Relaxed structures: R-3m RbNdSe2(10-14) on P63/mmc BaAgSb(10-12)

3 cells of RbNdSe2(10-14) on 2 of BaAgSb(10-12), with [20-2-1] along [1-210]; the film is strained by +3.3% and −4.4% in the plane and +0.2% along its normal. The learned potential PET-MAD placed the film on the substrate, for up to three pairs of terminations. DFT then relaxed up to 6 Å on each side of the interface, with the rest of the substrate held and the rest of the film rigid, and the same atoms of each slab alone.

The interface (32 Ag, 32 Ba, 18 Nd, 18 Rb, 32 Sb and 36 Se atoms), relaxed in r2SCAN+rVV10:
168
Lattice="9.6881 0 0 0 12.4575 0 0 0 56" pbc="T T F"
Sb 0.006 7.747 7.13
Sb 4.85 7.747 7.13
Ag 2.424 1.588 7.38
Ag 7.268 1.588 7.38
Ba 2.424 5.281 7.437
Ba 7.268 5.281 7.437
Ba 0.002 11.232 7.619
Ba 4.846 11.232 7.619
Sb 0.002 2.489 7.963
Sb 4.846 2.489 7.963
Ag 2.429 8.707 8.086
Ag 7.273 8.707 8.086
Ag 0.003 4.399 10.061
Ag 4.847 4.399 10.061
Sb 2.424 10.691 10.096
Sb 7.268 10.691 10.096
Ba 0.001 7.975 10.634
Ba 4.845 7.975 10.634
Ba 2.421 1.774 10.712
Ba 7.266 1.774 10.712
Sb 2.423 5.298 11.147
Sb 7.268 5.298 11.147
Ag 0.004 11.579 11.172
Ag 4.848 11.579 11.172
Sb 0 0.974 13.229
Sb 4.844 0.974 13.229
Ag 2.422 7.203 13.229
Ag 7.266 7.203 13.229
Ba 0 4.559 13.746
Ba 4.844 4.559 13.746
Ba 2.422 10.788 13.746
Ba 7.266 10.788 13.746
Ag 2.422 1.916 14.262
Ag 7.266 1.916 14.262
Sb 0 8.144 14.262
Sb 4.844 8.144 14.262
Sb 2.422 3.799 16.33
Sb 7.266 3.799 16.33
Ag 0 10.028 16.33
Ag 4.844 10.028 16.33
Ba 0 1.156 16.847
Ba 4.844 1.156 16.847
Ba 2.422 7.385 16.847
Ba 7.266 7.385 16.847
Ag 0 4.741 17.363
Ag 4.844 4.741 17.363
Sb 2.422 10.97 17.363
Sb 7.266 10.97 17.363
Ag 2.422 0.396 19.431
Ag 7.266 0.396 19.431
Sb 0 6.625 19.431
Sb 4.844 6.625 19.431
Ba 2.422 3.981 19.948
Ba 7.266 3.981 19.948
Ba 0 10.21 19.948
Ba 4.844 10.21 19.948
Sb 0 1.338 20.464
Sb 4.844 1.338 20.464
Ag 2.422 7.566 20.464
Ag 7.266 7.566 20.464
Ag 0 3.221 22.532
Ag 4.844 3.221 22.532
Sb 2.422 9.45 22.532
Sb 7.266 9.45 22.532
Ba 2.422 0.578 23.048
Ba 7.266 0.578 23.048
Ba 0 6.807 23.048
Ba 4.844 6.807 23.048
Sb 2.422 4.163 23.565
Sb 7.266 4.163 23.565
Ag 0 10.392 23.565
Ag 4.844 10.392 23.565
Ag 2.413 6.039 25.599
Ag 7.258 6.034 25.62
Sb 4.838 12.316 25.649
Sb 0.003 12.306 25.657
Ba 7.264 9.635 26.128
Ba 4.847 3.393 26.171
Ba 9.675 3.391 26.156
Ba 2.415 9.634 26.184
Sb 4.835 6.968 26.64
Sb 9.675 6.958 26.647
Ag 2.415 0.735 26.745
Ag 7.27 0.747 26.752
Ag 0.002 8.886 28.713
Ag 4.828 8.894 28.726
Sb 2.401 2.661 28.826
Sb 7.274 2.73 28.783
Ba 2.411 6.215 29.06
Ba 7.219 6.294 29.142
Ba 4.872 12.386 29.31
Ba 9.669 12.395 29.368
Sb 7.271 9.878 29.571
Ag 9.683 3.564 29.826
Sb 2.405 9.748 29.796
Ag 4.841 3.474 29.851
Se 4.5 5.537 31.735
Se 0.387 5.533 31.883
Nd 2.427 3.3 32.219
Se 4.519 1.28 32.336
Rb 7.316 3.343 32.479
Se 0.368 1.222 32.639
Rb 7.342 7.746 32.599
Nd 2.505 7.75 32.559
Rb 7.269 11.668 32.725
Nd 2.547 11.581 32.764
Se 4.609 9.622 32.885
Se 0.326 9.666 32.946
Se 2.364 3.457 35.285
Rb 5.147 5.496 35.539
Se 2.38 7.496 35.537
Nd 0.322 1.34 35.689
Rb 5.137 1.345 35.718
Se 2.405 11.742 35.694
Nd 0.314 5.476 35.829
Nd 0.328 9.635 35.792
Se 7.901 3.426 35.91
Se 7.908 7.524 35.958
Rb 5.13 9.618 35.986
Se 7.908 11.735 35.995
Se 0.359 1.31 38.736
Se 0.359 5.462 38.736
Se 0.359 9.615 38.736
Rb 3.064 3.432 38.938
Nd 7.91 3.428 38.935
Rb 3.064 7.584 38.938
Nd 7.91 7.581 38.935
Rb 3.064 11.737 38.938
Nd 7.91 11.733 38.935
Se 5.774 1.4 39.137
Se 5.774 5.552 39.137
Se 5.774 9.705 39.137
Se 7.969 3.386 41.921
Se 7.969 7.538 41.921
Se 7.969 11.691 41.921
Rb 0.986 1.356 42.123
Nd 5.832 1.352 42.12
Rb 0.986 5.508 42.123
Nd 5.832 5.505 42.12
Rb 0.986 9.661 42.123
Nd 5.832 9.657 42.12
Se 3.696 3.476 42.322
Se 3.696 7.628 42.322
Se 3.696 11.781 42.322
Se 5.792 1.379 45.188
Se 5.792 5.531 45.188
Se 5.792 9.684 45.188
Nd 3.679 3.455 45.378
Rb 8.472 3.453 45.353
Nd 3.679 7.608 45.378
Rb 8.472 7.605 45.353
Nd 3.679 11.761 45.378
Rb 8.472 11.758 45.353
Se 1.51 1.382 45.462
Se 1.51 5.534 45.462
Se 1.51 9.687 45.462
Nd 1.353 1.382 48.382
Se 3.517 3.46 48.38
Nd 1.353 5.535 48.382
Se 3.517 7.613 48.38
Nd 1.353 9.687 48.382
Se 3.517 11.765 48.38
Rb 6.292 1.382 48.688
Se 9.041 3.457 48.743
Rb 6.292 5.535 48.688
Se 9.041 7.609 48.743
Rb 6.292 9.687 48.688
Se 9.041 11.762 48.743

The strained slab of R-3m RbNdSe2(10-14) alone (18 Nd, 18 Rb and 36 Se atoms), relaxed in r2SCAN+rVV10:
72
Lattice="9.6881 0 0 0 12.4575 0 0 0 30.24" pbc="T T F"
Se 4.464 1.345 6.996
Rb 7.275 3.421 6.977
Se 4.464 5.497 6.995
Rb 7.274 7.573 6.979
Se 4.464 9.65 6.995
Rb 7.274 11.726 6.982
Se 0.376 1.344 7.351
Nd 2.503 3.421 7.415
Se 0.376 5.497 7.351
Nd 2.503 7.573 7.415
Se 0.376 9.649 7.351
Nd 2.503 11.726 7.415
Nd 0.212 1.344 10.325
Rb 5.127 1.343 10.344
Se 2.352 3.42 10.26
Nd 0.212 5.496 10.325
Rb 5.128 5.495 10.342
Se 2.352 7.572 10.26
Nd 0.212 9.649 10.325
Rb 5.127 9.649 10.343
Se 2.352 11.725 10.26
Se 7.828 3.42 10.509
Se 7.828 7.573 10.509
Se 7.828 11.726 10.51
Se 0.252 1.319 13.324
Se 0.252 5.472 13.324
Se 0.252 9.624 13.324
Rb 2.957 3.442 13.525
Nd 7.803 3.438 13.523
Rb 2.957 7.594 13.525
Nd 7.803 7.59 13.523
Rb 2.957 11.747 13.525
Nd 7.803 11.743 13.523
Se 5.667 1.409 13.725
Se 5.667 5.562 13.725
Se 5.667 9.714 13.725
Se 7.861 3.396 16.509
Se 7.861 7.548 16.509
Se 7.861 11.701 16.509
Rb 0.879 1.365 16.71
Nd 5.725 1.362 16.708
Rb 0.879 5.518 16.71
Nd 5.725 5.514 16.708
Rb 0.879 9.67 16.71
Nd 5.725 9.667 16.708
Se 3.588 3.486 16.91
Se 3.588 7.638 16.91
Se 3.588 11.791 16.91
Se 5.684 1.388 19.775
Se 5.684 5.541 19.775
Se 5.684 9.693 19.775
Rb 8.364 3.462 19.941
Rb 8.364 7.615 19.941
Rb 8.364 11.768 19.941
Se 1.402 1.391 20.05
Nd 3.571 3.465 19.966
Se 1.402 5.544 20.05
Nd 3.571 7.618 19.966
Se 1.402 9.696 20.05
Nd 3.571 11.77 19.966
Nd 1.245 1.392 22.969
Se 3.41 3.47 22.967
Nd 1.245 5.544 22.969
Se 3.41 7.622 22.967
Nd 1.245 9.697 22.969
Se 3.41 11.775 22.967
Rb 6.184 1.392 23.275
Se 8.934 3.466 23.331
Rb 6.184 5.544 23.275
Se 8.934 7.619 23.331
Rb 6.184 9.697 23.275
Se 8.934 11.771 23.331
